Relaxed crystal structures

UN (Fm-3m), relaxed in PBE:
{"group": "Fm-3m", "cell": {"a": 4.869}, "sites": [["U", "4a", 0, 0, 0], ["N", "4b", 0.5, 0.5, 0.5]]}

ThUN2 (R-3m), relaxed in PBE:
{"group": "R-3m", "cell": {"a": 3.539, "c": 17.46}, "sites": [["U", "3a", 0, 0, 0], ["Th", "3b", 0, 0, 0.5], ["N", "6c", 0, 0, 0.2591]]}

LaUN2 (R-3m), relaxed in PBE:
{"group": "R-3m", "cell": {"a": 3.547, "c": 17.693}, "sites": [["U", "3a", 0, 0, 0], ["La", "3b", 0, 0, 0.5], ["N", "6c", 0, 0, 0.2679]]}

U2N2Se (P-3m1), relaxed in PBE:
{"group": "P-3m1", "cell": {"a": 3.838, "c": 6.863}, "sites": [["U", "2d", "1/3", "2/3", 0.2955], ["N", "2d", "1/3", "2/3", 0.6266], ["Se", "1a", 0, 0, 0]]}
